Relaxed point defects in Na3VSe4 (P21/c)

Each is one defect in a periodic cell, named by the atoms that it adds and removes. Nearby atoms may have rearranged, and its site needn't be the most stable one. Unless it was free, the lattice is the bulk crystal's, which may come from another functional.

One interstitial Ag atom (AgNa24Se32V8, net moment 1 μB), relaxed in r2SCAN+rVV10 with the lattice free:
65
Lattice="-9.081 -8.3786 -0.0906 8.8801 -8.1647 -0.0447 -25.4198 -0.2162 10.9063" pbc="T T T"
Se 0.004 -10.213 0.611
Na -6.232 -9.35 0.615
Na 1.997 -4.709 0.631
Na 1.957 -12.856 0.675
Na 2.885 -9.29 0.676
Se -0.017 -2.124 0.675
Se -3.8 -13.49 1.057
Se -3.63 -5.245 1.198
Se -3.48 -8.885 1.724
Se -12.382 -8.893 1.87
Na -0.701 -7.39 1.904
Na -9.816 -7.2 2.083
Se -6.774 -15.39 2.282
Se -6.639 -7.097 2.398
V -13.395 -6.961 2.488
V -4.374 -6.9 2.527
V -8.616 -10.99 2.757
Se -6.352 -11.287 2.895
V -8.465 -2.617 2.861
Se -6.178 -2.978 3.067
Na -12.338 -11.632 3.323
Se -9.631 -12.918 3.416
Na -3.43 -11.901 3.451
Se -9.516 -4.583 3.512
Se -9.278 -9.301 4.11
Se -18.17 -9.261 4.226
Ag -2.853 -8.804 4.235
Se -12.916 -14.759 4.63
Na -6.228 -9.054 4.718
Na -15.003 -9.031 4.699
Se -12.92 -6.46 4.677
Na -15.82 -5.359 4.678
Na -6.873 -5.232 4.705
Na -18.821 -11.487 6.004
Na -9.82 -11.37 6.109
Se -12.747 -10.411 6.109
Na -10.626 -7.711 6.128
Se -12.758 -2.234 6.138
Na -19.208 -7.532 6.237
Se -16.542 -15.727 6.537
Se -16.283 -7.341 6.732
Se -16.141 -12.136 7.304
Na -22.265 -5.156 7.433
Na -13.362 -5.15 7.455
Se -16.008 -3.753 7.454
Se -19.449 -13.731 7.734
V -17.194 -14.057 7.912
Se -19.268 -5.368 8
V -16.998 -5.687 8.11
V -21.249 -9.947 8.199
V -12.279 -9.85 8.275
Se -18.982 -9.64 8.316
Se -18.898 -1.388 8.498
Na -24.943 -9.36 8.841
Na -15.923 -9.421 8.777
Se -22.242 -8.004 8.801
Se -13.281 -7.899 8.868
Se -21.905 -11.578 9.609
Se -21.901 -3.303 9.711
Na -28.555 -7.463 10.034
Na -18.758 -11.955 10.104
Na -19.52 -7.429 10.127
Se -25.622 -6.405 10.13
Se -25.607 -14.614 10.173
Na -27.597 -11.974 10.296
